Relaxed structures from a DFT study of interstitial C inside the layer in free-standing monolayer InSe

They can include metastable forms and reference structures, such as a clean host or a free molecule. Learned potentials proposed many of the starting structures, and made any amorphous part.

A slab (CIn72Se72, charge -2), relaxed in HSE06:
145
Lattice="24.2335 0 0 -12.1167 20.9868 0 0 0 21" pbc="T T F"
Se 0.023 2.444 7.471
Se -2.025 5.989 7.51
Se 5.917 19.744 7.509
Se 10.01 19.744 7.473
Se 16.147 2.313 7.599
Se 20.221 2.315 7.555
Se 14.133 5.829 7.628
Se 18.185 5.844 7.598
Se -4.064 9.388 7.64
Se 3.998 16.301 7.648
Se 1.953 19.81 7.64
Se 8.037 2.332 7.717
Se 12.093 2.327 7.652
Se 6.049 5.821 7.696
Se 10.087 5.825 7.672
Se 4.029 9.33 7.676
Se 8.074 9.327 7.683
Se 12.113 9.334 7.67
Se 16.146 9.348 7.65
Se -0.003 9.372 7.65
Se 1.998 12.836 7.674
Se 6.049 12.829 7.674
Se 10.098 12.834 7.693
Se -6.109 12.885 7.698
Se -2.056 12.862 7.678
Se 14.114 12.858 7.714
Se -0.052 16.334 7.677
Se -4.111 16.363 7.726
Se -2.098 19.832 7.699
Se 3.983 2.341 7.823
Se 2.011 5.803 7.76
Se 8.095 16.341 7.76
Se -8.169 16.407 7.791
Se 12.079 16.365 7.823
Se -6.177 19.855 7.791
Se -10.331 19.953 8.02
In 18.227 3.466 8.817
In -2 3.652 8.787
In 7.952 20.891 8.788
In 23.781 0.26 8.928
In 10.091 3.489 8.927
In 14.159 3.48 8.871
In -4.034 7.023 8.883
In -0.039 7.03 8.927
In 4.027 6.999 8.95
In 8.07 6.991 8.934
In 12.129 6.986 8.903
In 16.18 6.982 8.87
In -6.074 10.523 8.912
In -2.033 10.51 8.912
In 2.005 10.503 8.93
In 6.045 10.499 8.928
In 10.096 10.499 8.932
In 14.138 10.501 8.924
In -4.071 14.016 8.95
In -0.022 14.003 8.929
In 4.022 13.997 8.928
In 8.067 13.996 8.947
In 1.997 17.49 8.911
In 6.006 17.504 8.926
In -0.035 20.982 8.914
In 4.016 20.965 8.883
In 8.012 0.007 8.983
In 1.876 3.456 9.039
In 6.03 3.509 8.993
In 12.091 14.008 8.991
In 16.114 14.042 8.981
In -6.117 17.521 9.023
In -2.058 17.501 8.95
In 10.059 17.632 9.04
In 3.927 0.035 9.105
In 14.048 17.565 9.105
C 23.02 0.7 10.854
In -1.65 2.857 11.452
In 8.819 20.985 11.453
In 18.329 3.407 11.611
In 10.132 3.487 11.725
In 14.214 3.463 11.668
In -3.925 6.903 11.687
In 16.222 6.943 11.667
In -0.075 6.958 11.73
In 4.046 7.009 11.739
In 8.089 6.99 11.732
In 12.154 6.972 11.7
In -6.036 10.466 11.708
In -2.02 10.479 11.714
In 2.004 10.489 11.727
In 6.05 10.496 11.726
In 10.106 10.484 11.73
In 14.161 10.466 11.722
In -4.045 13.989 11.748
In -0.007 13.993 11.728
In 4.034 14.005 11.726
In 8.069 13.975 11.736
In -2.023 17.493 11.748
In 2.03 17.494 11.713
In 6.052 17.57 11.729
In 4.175 20.931 11.686
In 0.034 20.978 11.71
In 8.078 0.001 11.782
In 6.077 3.512 11.786
In 12.112 13.966 11.784
In 16.153 13.988 11.78
In -6.072 17.495 11.822
In 4.032 0.017 11.894
In 1.944 3.457 11.888
In 14.116 17.483 11.895
In 10.094 17.574 11.888
In 24.132 0.057 12.553
Se 20.335 2.248 12.794
Se 12.171 2.333 12.946
Se 16.242 2.317 12.878
Se -1.992 5.695 12.876
Se 14.18 5.803 12.923
Se 18.229 5.76 12.878
Se -4.031 9.286 12.932
Se 16.18 9.278 12.944
Se 2.059 19.831 12.931
Se 6.188 19.86 12.876
Se 8.121 2.345 13.015
Se 10.128 5.827 12.966
Se 2.029 5.886 12.967
Se 6.079 5.858 13.013
Se -0.006 9.333 12.968
Se 4.039 9.346 12.988
Se 8.081 9.325 12.975
Se 12.132 9.3 12.964
Se -6.053 12.795 12.991
Se -2.023 12.818 12.977
Se 2.012 12.828 12.973
Se 6.041 12.814 12.986
Se 10.082 12.791 13.01
Se 14.145 12.779 13.012
Se -4.027 16.314 13.021
Se 0.003 16.327 12.977
Se 4.03 16.323 12.966
Se 8.032 16.283 12.964
Se -1.992 19.828 12.992
Se 4.083 2.378 13.078
Se -8.061 16.29 13.088
Se 12.097 16.259 13.078
Se -6.023 19.82 13.089
Se -10.011 19.77 13.24
Se 0.12 2.568 13.527
Se 9.952 19.596 13.529

A slab (CIn72Se72, charge +2), relaxed in rev-vdW-DF2:
145
Lattice="24.2958 0 0 -12.1479 21.0408 0 0 0 21" pbc="T T F"
Se -0.001 2.905 7.511
Se -2.108 6.162 7.574
Se 2.107 6.161 7.575
Se 4.06 2.278 7.711
Se 20.235 2.279 7.711
Se 0 9.518 7.749
Se 8.091 2.313 7.801
Se 12.148 2.324 7.807
Se 16.204 2.313 7.801
Se 6.073 5.849 7.798
Se 10.125 5.824 7.817
Se 14.17 5.824 7.816
Se 18.222 5.85 7.799
Se 8.105 9.348 7.843
Se 16.19 9.348 7.843
Se -4.101 9.483 7.778
Se 4.101 9.482 7.779
Se -2.047 12.956 7.823
Se 2.047 12.956 7.823
Se 0 16.416 7.838
Se -2.068 19.877 7.838
Se 2.068 19.877 7.838
Se 12.148 9.329 7.866
Se 10.128 12.82 7.93
Se 14.168 12.821 7.931
Se -6.109 12.907 7.87
Se 6.11 12.907 7.871
Se -8.158 16.365 7.941
Se -4.11 16.417 7.886
Se 4.11 16.417 7.885
Se 8.159 16.365 7.941
Se -6.25 19.868 7.916
Se 6.25 19.868 7.916
Se 12.148 16.245 7.998
Se -10.559 19.801 8.444
Se 10.561 19.803 8.442
In 2.243 3.872 8.796
In 22.051 3.873 8.796
In -0.001 7.153 8.931
In 6.079 3.5 9.062
In 10.124 3.487 9.102
In 14.171 3.487 9.102
In 18.216 3.5 9.062
In 8.113 7 9.109
In 12.148 6.979 9.129
In 16.182 7.001 9.108
In -4.114 7.164 9.053
In 4.114 7.164 9.053
In -2.052 10.612 9.078
In 2.052 10.612 9.078
In 6.116 10.565 9.143
In 18.18 10.565 9.143
In 0 14.081 9.124
In -2.037 17.55 9.142
In 2.037 17.55 9.142
In -4.109 21.033 9.116
In 0 21.035 9.102
In 4.109 21.033 9.116
In 3.965 0.078 9.248
In 20.331 0.079 9.247
In 10.124 10.462 9.181
In 14.171 10.462 9.181
In 8.116 14 9.219
In 16.181 14 9.219
In -4.074 14.067 9.157
In 4.074 14.067 9.157
In -6.125 17.53 9.223
In 6.125 17.53 9.223
In 12.148 13.897 9.276
In 10.157 17.283 9.398
In 14.14 17.281 9.399
In 0 1.439 9.527
C 12.149 20.31 9.567
In 2.24 3.654 11.613
In 22.054 3.657 11.613
In -0.001 7.047 11.743
In 12.15 20.18 11.808
In 6.081 3.495 11.882
In 10.123 3.488 11.912
In 14.173 3.488 11.912
In 18.214 3.495 11.882
In -4.051 7.046 11.864
In 4.051 7.046 11.864
In 8.101 6.987 11.916
In 12.148 6.969 11.939
In 16.194 6.987 11.916
In -2.032 10.544 11.884
In 2.032 10.544 11.884
In 6.073 10.49 11.949
In 18.222 10.49 11.949
In 0 14.042 11.931
In -2.021 17.53 11.948
In 2.022 17.531 11.948
In -4.061 21.026 11.929
In 0 21.033 11.913
In 4.061 21.027 11.929
In 4.044 0 12.037
In 20.252 0.001 12.036
In 10.118 10.445 11.989
In 14.178 10.445 11.989
In 8.075 13.938 12.032
In 16.221 13.938 12.032
In -4.048 14.02 11.966
In 4.048 14.02 11.966
In -6.081 17.5 12.031
In 6.082 17.5 12.03
Se -0.002 2.052 12.097
In 12.148 13.902 12.088
In 10.08 17.278 12.198
In 14.217 17.276 12.199
Se -1.971 5.826 13.076
Se 1.97 5.825 13.074
Se 0 9.32 13.114
Se 8.071 2.333 13.199
Se 12.148 2.325 13.205
Se 16.224 2.333 13.198
Se 3.966 2.406 13.174
Se 20.329 2.406 13.174
Se 6.033 5.826 13.161
Se 10.108 5.808 13.218
Se 14.188 5.808 13.218
Se 18.263 5.826 13.16
Se -4.016 9.333 13.203
Se 4.016 9.332 13.203
Se -2.009 12.847 13.223
Se 2.009 12.847 13.223
Se 0 16.369 13.242
Se -2.032 19.882 13.217
Se 2.032 19.882 13.217
Se 8.07 9.291 13.251
Se 12.148 9.281 13.27
Se 16.226 9.292 13.251
Se -6.028 12.798 13.282
Se 6.028 12.798 13.282
Se 10.09 12.759 13.329
Se 14.206 12.76 13.328
Se -4.028 16.357 13.27
Se 4.028 16.358 13.27
Se -10.086 19.742 13.315
Se 10.088 19.743 13.313
Se -6.083 19.877 13.279
Se 6.084 19.877 13.278
Se -8.003 16.238 13.415
Se 8.004 16.239 13.413
Se 12.148 16.205 13.489

A slab (CIn72Se72, charge +1, net moment 1 μB), relaxed in rev-vdW-DF2:
145
Lattice="24.2958 0 0 -12.1479 21.0408 0 0 0 21" pbc="T T F"
Se 0.069 2.694 7.458
Se -9.784 19.755 7.461
Se 4.111 2.374 7.742
Se 8.151 2.348 7.804
Se -2.034 5.845 7.819
Se 6.108 5.886 7.804
Se 10.146 5.858 7.844
Se 2.079 5.971 7.76
Se -4.051 9.354 7.836
Se 0.003 9.385 7.815
Se 4.077 9.408 7.835
Se -6.074 12.858 7.836
Se -2.015 12.865 7.842
Se -8.104 16.359 7.821
Se -4.02 16.352 7.815
Se -5.938 19.857 7.759
Se -1.962 19.868 7.835
Se 20.243 2.237 7.93
Se 12.179 2.336 7.862
Se 16.217 2.314 7.913
Se 14.182 5.839 7.861
Se 18.223 5.825 7.855
Se 8.112 9.38 7.862
Se 12.147 9.363 7.861
Se 16.196 9.351 7.852
Se 2.04 12.882 7.87
Se 6.084 12.891 7.9
Se 10.113 12.888 7.915
Se 14.156 12.869 7.856
Se 0.028 16.368 7.87
Se 12.058 16.411 7.929
Se 2.058 19.865 7.899
Se 4.084 16.386 7.955
Se 8.105 16.41 7.997
Se 6.116 19.855 7.996
In 0.652 0.38 8.39
Se 10.248 19.941 8.741
In 4.209 0.008 8.99
In 2.112 3.642 8.99
In 8.178 0.017 9.109
In -1.994 3.488 9.076
In 6.136 3.543 9.071
In 10.153 3.521 9.132
In -4.053 7.021 9.128
In 0.004 7.044 9.079
In 8.125 7.032 9.132
In 12.161 7.022 9.149
In 16.2 7.015 9.147
In 4.104 7.076 9.11
In -6.072 10.523 9.134
In -2.026 10.527 9.126
In 2.029 10.533 9.133
In 14.175 10.522 9.147
In -8.095 14.021 9.128
In -4.045 14.024 9.126
In -6.046 17.524 9.08
In -2.013 17.533 9.133
In -10.128 17.569 9.078
In 12.172 0.006 9.164
In 14.182 3.513 9.17
In 18.228 3.518 9.183
In 6.091 10.539 9.165
In 10.133 10.525 9.17
In 0 14.028 9.155
In 4.047 14.026 9.203
In 8.087 14.021 9.23
In 12.161 14.027 9.184
In 2.022 17.534 9.203
In 4.038 21.034 9.229
In 6.066 17.53 9.315
In 20.028 0.094 9.495
In 10.096 17.294 9.496
C 11.536 20.69 9.956
In 2 3.471 11.798
In -8.142 21.038 11.798
In 8.083 0.008 11.913
In 6.087 3.515 11.876
In 10.121 3.511 11.94
In 22.258 3.486 11.891
In -0.005 7.011 11.883
In 4.048 6.997 11.913
In 8.101 7.01 11.94
In 20.234 7.015 11.934
In -2.032 10.514 11.933
In 2.012 10.504 11.941
In 18.219 10.52 11.942
In -4.059 14.025 11.933
In 16.192 14.016 11.934
In -6.078 17.532 11.883
In -2.046 17.532 11.941
In 14.145 17.533 11.893
In 12.114 0.002 11.971
In 14.16 3.513 11.977
In 18.209 3.519 11.996
In 12.148 7.014 11.957
In 16.191 7.017 11.954
In 6.059 10.491 11.971
In 10.122 10.506 11.977
In 14.172 10.513 11.955
In -0.018 14.017 11.961
In 4.023 13.999 12.009
In 8.061 13.985 12.042
In 12.152 14.01 11.997
In 1.987 17.526 12.009
In 3.994 21.031 12.041
In 6.034 17.512 12.127
In 11.859 20.875 12.089
In 20.115 0.002 12.281
In 10.06 17.417 12.282
Se -0.008 2.269 13.104
Se 4.019 2.321 13.087
Se 2.004 5.776 13.136
Se -10.189 19.9 13.103
Se -6.144 19.889 13.137
Se 8.075 2.34 13.203
Se -2.014 5.819 13.171
Se 6.063 5.823 13.204
Se 10.117 5.841 13.237
Se -4.051 9.344 13.228
Se -0.012 9.319 13.213
Se 4.023 9.311 13.234
Se 16.2 9.353 13.241
Se -2.048 12.845 13.234
Se -6.081 12.861 13.229
Se -8.116 16.388 13.171
Se -4.084 16.371 13.213
Se -2.073 19.87 13.234
Se 12.128 2.342 13.254
Se 16.185 2.351 13.284
Se 20.263 2.431 13.335
Se 14.171 5.853 13.255
Se 18.22 5.865 13.253
Se 8.092 9.332 13.255
Se 12.154 9.346 13.256
Se 1.987 12.824 13.262
Se 6.034 12.804 13.301
Se 10.128 12.841 13.284
Se 14.189 12.846 13.254
Se 3.98 16.325 13.327
Se 12.237 16.332 13.339
Se -0.049 16.351 13.262
Se 1.958 19.866 13.301
Se 7.996 16.259 13.457
Se 5.931 19.838 13.456
Se 9.957 19.775 13.542

A slab (CIn72Se72), relaxed in r2SCAN+rVV10:
145
Lattice="24.0428 0 0 -12.0214 20.8217 0 0 0 21" pbc="T T F"
Se -9.628 19.588 7.471
Se 0.029 2.656 7.659
Se 4.075 2.344 7.888
Se -2.026 5.818 7.938
Se 2.049 5.908 7.879
Se -5.864 19.652 7.932
Se 20.032 2.226 8.026
Se 8.074 2.321 7.951
Se 12.058 2.311 8.01
Se 16.054 2.289 8.049
Se 6.046 5.824 7.951
Se 10.046 5.799 7.994
Se 14.037 5.782 8.01
Se 18.031 5.77 8.005
Se -4.028 9.279 7.986
Se -0.008 9.293 7.961
Se 4.023 9.297 7.978
Se 8.031 9.286 8.012
Se 12.028 9.274 8.018
Se 16.019 9.271 8.013
Se -2.012 12.74 7.999
Se 2.003 12.746 8.014
Se 5.996 12.722 8.039
Se -6.038 12.759 7.998
Se 14.001 12.76 8.019
Se -4.009 16.192 7.971
Se 0 16.201 8.021
Se -1.933 19.66 7.993
Se 2.057 19.659 8.044
Se 10.027 12.772 8.089
Se 4.001 16.21 8.086
Se 7.903 16.154 8.056
Se -8.21 16.322 8.149
Se 11.897 16.267 8.083
Se 6.109 19.649 8.144
In 0.635 0.342 8.481
Se 10.202 19.621 8.762
In 2.099 3.604 9.108
In -7.896 20.791 9.103
In 6.071 3.496 9.197
In 22.019 3.498 9.196
In 0.004 6.967 9.197
In 4.047 6.985 9.232
In -8.04 13.998 9.249
In -6.08 17.316 9.202
In 8.093 0.012 9.253
In 12.061 0.001 9.295
In 10.048 3.482 9.263
In 14.043 3.475 9.297
In 18.052 3.47 9.3
In -4.017 6.97 9.254
In 8.042 6.96 9.262
In 12.039 6.957 9.283
In 16.032 6.956 9.279
In -2.017 10.426 9.258
In 2.001 10.421 9.26
In 6.016 10.408 9.298
In 10.034 10.43 9.306
In -6.025 10.458 9.274
In 14.025 10.452 9.292
In -4.029 13.898 9.266
In -0.014 13.886 9.287
In 3.995 13.876 9.324
In 12.062 13.945 9.346
In -2.031 17.346 9.273
In 1.977 17.352 9.331
In 4.041 20.808 9.345
In 7.979 13.846 9.354
In 5.98 17.332 9.418
In 13.399 17.985 9.433
In 9.855 17.082 9.509
In 19.981 0.07 9.556
C 11.849 19.784 9.924
In 1.986 3.417 11.882
In -8.079 20.772 11.909
In 8.005 0.004 12.03
In 22.012 3.435 11.979
In 6.025 3.464 11.978
In 10.019 3.47 12.049
In -0.002 6.922 11.98
In 3.995 6.904 12.015
In 8.015 6.934 12.048
In 20.034 6.935 12.038
In -2.013 10.402 12.043
In 1.99 10.389 12.045
In 16.029 13.856 12.03
In -5.997 17.341 11.983
In 11.852 20.49 11.979
In 14.024 3.473 12.081
In 18.038 3.469 12.091
In 12.026 6.944 12.069
In 16.026 6.949 12.063
In -6.01 10.419 12.059
In 5.991 10.37 12.082
In 10.018 10.401 12.089
In 14.022 10.424 12.078
In 7.972 13.842 12.145
In -4.024 13.884 12.055
In -0.021 13.87 12.072
In 3.981 13.851 12.109
In 12.038 13.894 12.133
In -10.003 17.335 12.055
In -2.032 17.342 12.06
In 1.968 17.342 12.113
In -0.018 20.818 12.079
In 3.983 20.803 12.133
In 5.986 17.317 12.208
In 19.958 0 12.315
In 9.947 17.223 12.284
Se -0.015 2.128 13.021
Se 3.982 2.283 13.158
Se 1.975 5.694 13.226
Se -6.065 19.682 13.232
Se 7.999 2.319 13.303
Se 12.013 2.317 13.344
Se -1.984 5.742 13.259
Se 5.998 5.756 13.289
Se 10.015 5.78 13.329
Se 14.029 5.788 13.347
Se 18.036 5.795 13.334
Se -4.005 9.237 13.324
Se -0.012 9.209 13.297
Se 3.974 9.197 13.323
Se 16.032 9.256 13.339
Se -6.01 12.72 13.346
Se -2.023 12.705 13.331
Se -7.996 16.189 13.293
Se -4.029 16.195 13.339
Se -10.041 19.7 13.296
Se -2.033 19.663 13.333
Se 16.029 2.319 13.365
Se 20.057 2.387 13.419
Se 8.006 9.231 13.35
Se 12.026 9.247 13.356
Se 1.968 12.684 13.351
Se 5.964 12.661 13.389
Se 10.016 12.708 13.373
Se 14.044 12.717 13.377
Se -0.042 16.178 13.359
Se 3.945 16.155 13.407
Se 1.963 19.659 13.387
Se 7.919 16.093 13.529
Se 12.059 16.18 13.451
Se 5.919 19.631 13.501
Se 9.919 19.567 13.511

A slab (CIn72Se72), relaxed in rev-vdW-DF2:
145
Lattice="24.2958 0 0 -12.1479 21.0408 0 0 0 21" pbc="T T F"
Se -9.717 19.792 7.441
Se 0.037 2.694 7.62
Se 8.164 2.345 7.926
Se 4.126 2.372 7.856
Se -2.042 5.875 7.91
Se 6.115 5.886 7.925
Se 2.076 5.97 7.853
Se -0.004 9.389 7.934
Se -4.049 16.363 7.945
Se -5.925 19.862 7.904
Se 20.245 2.244 8.005
Se 12.189 2.334 7.986
Se 16.226 2.311 8.026
Se 14.188 5.842 7.986
Se 18.224 5.829 7.978
Se 10.156 5.86 7.97
Se -4.067 9.375 7.959
Se 4.069 9.394 7.953
Se 8.119 9.383 7.989
Se 12.157 9.371 7.994
Se 16.19 9.368 7.986
Se -6.099 12.892 7.969
Se -2.029 12.873 7.972
Se 2.027 12.879 7.99
Se 6.061 12.855 8.018
Se 14.148 12.894 7.995
Se 7.985 16.321 8.037
Se 0.003 16.371 7.997
Se -1.951 19.867 7.968
Se 2.081 19.864 8.023
Se 10.133 12.905 8.065
Se 4.046 16.378 8.064
Se 12.018 16.434 8.056
Se -8.308 16.503 8.135
Se 6.175 19.853 8.125
In 0.654 0.353 8.447
Se 10.313 19.813 8.742
In 2.129 3.64 9.094
In -7.974 21.019 9.094
In 8.18 0.011 9.242
In -2.04 3.531 9.183
In 6.141 3.534 9.185
In -4.055 7.04 9.24
In 0.007 7.039 9.183
In 4.095 7.058 9.221
In -2.035 10.535 9.245
In 2.025 10.529 9.249
In -8.122 14.15 9.23
In -6.145 17.499 9.184
In 12.189 -0.001 9.286
In 10.158 3.518 9.253
In 14.195 3.511 9.288
In 18.245 3.505 9.29
In 8.131 7.033 9.252
In 12.17 7.03 9.273
In 16.205 7.029 9.268
In 6.082 10.516 9.29
In 10.143 10.539 9.297
In -6.085 10.567 9.26
In 14.176 10.561 9.281
In -4.069 14.044 9.252
In -0.012 14.031 9.277
In 4.039 14.02 9.317
In 8.065 13.988 9.348
In 12.187 14.089 9.339
In -2.05 17.528 9.261
In 2.001 17.532 9.323
In 4.087 21.026 9.338
In 6.043 17.513 9.414
In 13.533 18.178 9.416
In 9.959 17.249 9.507
In 20.194 0.067 9.555
C 11.975 19.995 9.887
In 2.01 3.451 11.89
In -8.16 20.991 11.92
In 8.091 0.003 12.041
In 6.091 3.5 11.988
In 22.253 3.469 11.989
In -4.047 7.007 12.046
In 0.002 6.994 11.989
In 4.041 6.976 12.026
In 16.201 14.004 12.033
In -6.058 17.525 11.987
In 11.984 20.707 11.962
In 10.128 3.506 12.06
In 14.175 3.508 12.093
In 18.23 3.505 12.103
In 8.103 7.006 12.059
In 12.156 7.017 12.08
In 16.199 7.022 12.074
In -6.07 10.528 12.067
In -2.031 10.511 12.051
In 2.014 10.497 12.056
In 6.058 10.478 12.094
In 10.126 10.509 12.102
In 14.174 10.533 12.089
In -4.064 14.03 12.063
In -0.019 14.015 12.083
In 4.025 13.995 12.123
In 12.166 14.037 12.148
In -10.108 17.518 12.06
In -2.051 17.524 12.07
In 1.991 17.522 12.127
In -0.016 21.036 12.091
In 4.028 21.021 12.147
In 8.06 13.984 12.161
In 6.051 17.497 12.225
In 10.058 17.398 12.304
In 8.025 21.037 12.336
Se -0.009 2.144 13.041
Se 4.027 2.308 13.182
Se 1.999 5.753 13.248
Se 8.085 2.343 13.327
Se -2.001 5.8 13.281
Se 6.065 5.816 13.314
Se -4.044 9.333 13.345
Se -0.009 9.304 13.32
Se 4.018 9.293 13.348
Se -8.079 16.361 13.312
Se -10.151 19.911 13.312
Se -6.126 19.888 13.257
Se 12.142 2.34 13.37
Se 16.202 2.343 13.393
Se 20.274 2.414 13.443
Se 10.124 5.84 13.355
Se 14.181 5.848 13.372
Se 18.231 5.855 13.358
Se 8.093 9.326 13.376
Se 12.156 9.344 13.382
Se 16.205 9.353 13.363
Se -2.043 12.838 13.355
Se 1.99 12.816 13.377
Se 6.029 12.793 13.418
Se 10.123 12.839 13.404
Se -6.072 12.854 13.366
Se 14.197 12.85 13.4
Se -0.041 16.347 13.385
Se 3.988 16.323 13.437
Se -4.07 16.365 13.36
Se -2.052 19.869 13.358
Se 1.987 19.865 13.413
Se 12.192 16.347 13.481
Se 5.984 19.835 13.532
Se 10.041 19.774 13.527
Se 8.005 16.26 13.559

A slab (CIn72Se72, charge -1, net moment 1 μB), relaxed in r2SCAN+rVV10:
145
Lattice="24.0428 0 0 -12.0214 20.8217 0 0 0 21" pbc="T T F"
Se 0.048 2.479 7.477
Se -2.011 5.933 7.631
Se 9.922 19.58 7.605
Se 18.041 5.782 7.734
Se 0.007 9.304 7.743
Se 8.002 2.315 7.815
Se 12.019 2.311 7.792
Se 16.033 2.304 7.758
Se 20.071 2.271 7.776
Se 2.013 5.787 7.821
Se 6.019 5.782 7.787
Se 10.022 5.779 7.794
Se 14.028 5.779 7.774
Se -4.028 9.305 7.751
Se 4.011 9.267 7.775
Se 8.019 9.255 7.799
Se 12.025 9.254 7.795
Se 16.026 9.261 7.78
Se 2.001 12.744 7.788
Se 6.012 12.731 7.794
Se 10.023 12.725 7.807
Se 14.013 12.74 7.82
Se -6.044 12.768 7.801
Se -2.024 12.758 7.783
Se -4.048 16.225 7.819
Se -0.022 16.211 7.798
Se 3.997 16.194 7.788
Se -2.041 19.675 7.812
Se 1.984 19.665 7.79
Se 5.991 19.654 7.791
Se 3.989 2.323 7.869
Se 8.031 16.201 7.869
Se 12.002 16.213 7.886
Se -8.075 16.255 7.868
Se -6.082 19.69 7.864
Se -10.152 19.752 7.975
In 23.75 0.245 8.85
In -1.929 3.612 8.89
In 14.048 3.46 9.048
In 18.07 3.457 9.008
In 16.054 6.927 9.033
In -4.005 6.971 9.019
In -0.021 6.986 9.03
In -2.008 10.425 9.034
In 7.979 0.008 9.099
In 12.008 -0.002 9.069
In 16.028 0 9.058
In 1.905 3.449 9.079
In 6.005 3.487 9.096
In 10.02 3.466 9.073
In 8.016 6.936 9.068
In 12.035 6.933 9.06
In 4.016 6.953 9.059
In -6.018 10.435 9.053
In 2 10.421 9.052
In 6.006 10.415 9.064
In 10.023 10.409 9.075
In 14.031 10.41 9.07
In -4.025 13.899 9.074
In -0.01 13.891 9.062
In 4.005 13.889 9.07
In 8.014 13.871 9.089
In 12.009 13.881 9.111
In 16.004 13.915 9.098
In -6.042 17.374 9.123
In -2.024 17.361 9.082
In 1.998 17.354 9.067
In 5.989 17.361 9.085
In 10.011 17.438 9.134
In 8.064 20.772 9.067
In 3.94 0.032 9.168
In 13.966 17.409 9.175
C 22.965 0.762 10.768
In 22.291 2.877 11.559
In 18.112 3.434 11.787
In 14.072 3.452 11.834
In -3.915 6.856 11.804
In -0.069 6.886 11.815
In 4.018 6.944 11.835
In 12.046 6.924 11.844
In 16.076 6.907 11.818
In -5.986 10.382 11.835
In -2 10.389 11.822
In 1.987 10.386 11.836
In 6.003 10.403 11.848
In -0.006 13.873 11.846
In 4.048 20.807 11.84
In 3.992 0.008 11.948
In 8.011 0.001 11.884
In 1.929 3.421 11.905
In 6.023 3.481 11.876
In 10.038 3.462 11.857
In 8.022 6.931 11.853
In 10.027 10.397 11.859
In 14.044 10.39 11.854
In 8.01 13.849 11.866
In -4.009 13.874 11.859
In 4.001 13.872 11.855
In 12.018 13.856 11.893
In 16.032 13.869 11.883
In -2.008 17.349 11.867
In 2.006 17.346 11.853
In -6.017 17.351 11.907
In 5.994 17.351 11.866
In 10.018 17.397 11.947
In 8.195 20.73 11.855
In 0.012 20.815 11.853
In 14.013 17.34 11.954
In 23.955 0.022 12.51
Se 20.135 2.273 12.999
Se -1.984 5.589 12.952
Se 8.034 2.321 13.148
Se 12.054 2.313 13.117
Se 16.086 2.311 13.092
Se 18.076 5.748 13.068
Se 2.007 5.804 13.061
Se 6.019 5.799 13.14
Se 10.036 5.781 13.123
Se 14.057 5.771 13.102
Se -3.989 9.204 13.076
Se -0.01 9.225 13.093
Se 8.014 9.247 13.123
Se 12.035 9.235 13.125
Se 16.051 9.221 13.105
Se 4.002 9.254 13.12
Se -6.001 12.695 13.13
Se -2.005 12.705 13.112
Se 1.993 12.706 13.113
Se 5.997 12.705 13.137
Se -0.002 16.187 13.127
Se 3.991 16.176 13.139
Se 7.993 16.155 13.122
Se -1.994 19.665 13.14
Se 2.018 19.664 13.117
Se 6.032 19.657 13.108
Se 4.018 2.348 13.155
Se 10.012 12.694 13.157
Se 14.033 12.694 13.15
Se -8.004 16.168 13.187
Se -4.001 16.182 13.152
Se 12.006 16.154 13.188
Se -5.998 19.664 13.186
Se -9.947 19.607 13.317
Se 0.071 2.501 13.509
Se 9.864 19.497 13.523
